Relaxed surfaces of CsNdS2 (R-3m)

Miller indices refer to the conventional cell with roughly a = 4.2 Å, c = 24.0 Å. A slab's termination, or an adsorbate's site, needn't be the most stable one. Unless it was free, the lattice is the bulk crystal's, which may come from another functional.

A (10-14) slab (5 Cs, 5 Nd and 10 S atoms), relaxed in r2SCAN+rVV10:
20
Lattice="4.2082 0 0 0 9.4042 0 0 0 29.3705" pbc="T T F"
Cs 2.104 3.675 8.156
S 0 6.534 8.267
S 0 0.901 8.685
Nd 2.104 8.327 8.673
S 2.104 8.438 11.392
Nd 0 1.008 11.533
Cs 0 5.628 11.589
S 2.104 2.902 11.793
S 0 0.902 14.399
Nd 2.104 2.819 14.685
Cs 2.104 7.521 14.685
S 0 4.736 14.971
S 2.104 2.736 17.577
Cs 0 0.01 17.782
Nd 0 4.63 17.837
S 2.104 6.604 17.979
S 0 4.737 20.685
Nd 2.104 6.716 20.698
S 0 8.508 21.103
Cs 2.104 1.963 21.214

A (0001) slab (4 Cs, 4 Nd and 8 S atoms), relaxed in r2SCAN+rVV10:
16
Lattice="4.2082 0 0 0 7.2888 0 0 0 32.4831" pbc="T T F"
Cs 0 0.044 8.517
S 0 2.397 10.721
S 2.104 6.104 10.666
Nd 0 4.832 12.174
Nd 2.104 1.229 12.251
S 2.104 3.672 13.719
S 0 7.253 13.745
Cs 0 2.439 16.247
Cs 2.104 6.065 16.236
S 2.104 1.251 18.738
S 0 4.832 18.764
Nd 0 7.274 20.232
Nd 2.104 3.672 20.309
S 0 2.399 21.817
S 2.104 6.107 21.762
Cs 2.104 1.171 23.966

A (10-17) slab (12 Cs, 12 Nd and 24 S atoms), relaxed in r2SCAN+rVV10:
48
Lattice="8.4163 0 0 -2.1041 11.7106 0 0 0 31.414" pbc="T T F"
Cs 6.313 11.249 8.102
S -0.033 8.975 9.21
S 4.242 8.974 9.21
Nd 2.102 7.136 9.68
S 0.018 5.248 9.776
S 4.191 5.269 9.786
Nd 6.315 7.083 9.757
Cs 2.147 2.638 10.591
Cs 6.268 2.629 10.576
S 0 0.078 11.591
S 4.208 0.076 11.683
Nd 0.013 9.89 11.901
Nd 4.195 9.888 11.899
S 2.103 7.942 12.279
S 6.314 7.946 12.334
Cs 0.011 5.283 13.256
Cs 4.197 5.291 13.265
S 2.107 2.697 14.194
S 6.31 2.696 14.164
Nd -0.001 0.779 14.425
Nd 4.209 0.767 14.444
S -0.012 10.558 14.685
S 4.22 10.557 14.685
Cs 2.102 7.935 15.692
Cs 6.315 7.943 15.722
S 0.012 5.32 16.729
S 4.196 5.321 16.729
Nd 2.105 3.388 16.989
Nd 6.311 3.401 16.97
S -0.002 1.471 17.22
S 4.21 1.471 17.25
Cs 4.219 10.587 18.149
Cs -0.011 10.595 18.158
S 2.103 7.932 19.08
S 6.313 7.936 19.135
Nd -0.013 5.988 19.514
Nd 4.222 5.99 19.515
S 6.312 4.092 19.731
S 2.104 4.089 19.823
Cs -0.042 1.529 20.823
Cs 4.253 1.538 20.838
S -0.018 10.63 21.638
S 4.226 10.609 21.628
Nd 6.314 8.742 21.734
Nd 2.101 8.795 21.658
S 0.033 6.903 22.204
S 4.174 6.904 22.204
Cs 2.103 4.629 23.312

A (10-11) slab (8 Cs, 8 Nd and 16 S atoms), relaxed in r2SCAN+rVV10:
32
Lattice="8.4101 0 0 2.1056 8.1487 0 0 0 30.7944" pbc="T T F"
Cs 2.46 8.075 7.909
S 3.185 1.307 9.022
S 4.236 5.471 9.031
Nd 5.029 3.058 10.124
Nd 6.149 7.095 10.173
S 6.354 0.556 10.881
S 7.324 4.599 10.965
Cs 2.011 5.943 11.648
Cs 0.993 1.971 11.651
S 4.115 3.271 12.684
S 5.173 7.368 12.699
Nd 5.306 0.806 13.59
Nd 6.328 4.88 13.607
S 7.406 2.434 14.588
S 8.472 6.502 14.555
Cs 2.104 3.797 15.4
Cs 3.16 7.882 15.394
S 4.162 1.096 16.207
S 5.202 5.177 16.239
Nd 6.263 2.724 17.204
Nd 7.346 6.799 17.187
S 7.454 0.259 18.111
S 8.501 4.311 18.095
Cs 2.166 1.559 19.143
Cs 3.253 5.736 19.147
S 6.35 7.08 19.829
S 5.214 2.974 19.914
Nd 7.526 4.584 20.622
Nd 6.54 0.472 20.671
S 8.383 2.223 21.772
S 9.438 6.208 21.763
Cs 2.804 3.604 22.885
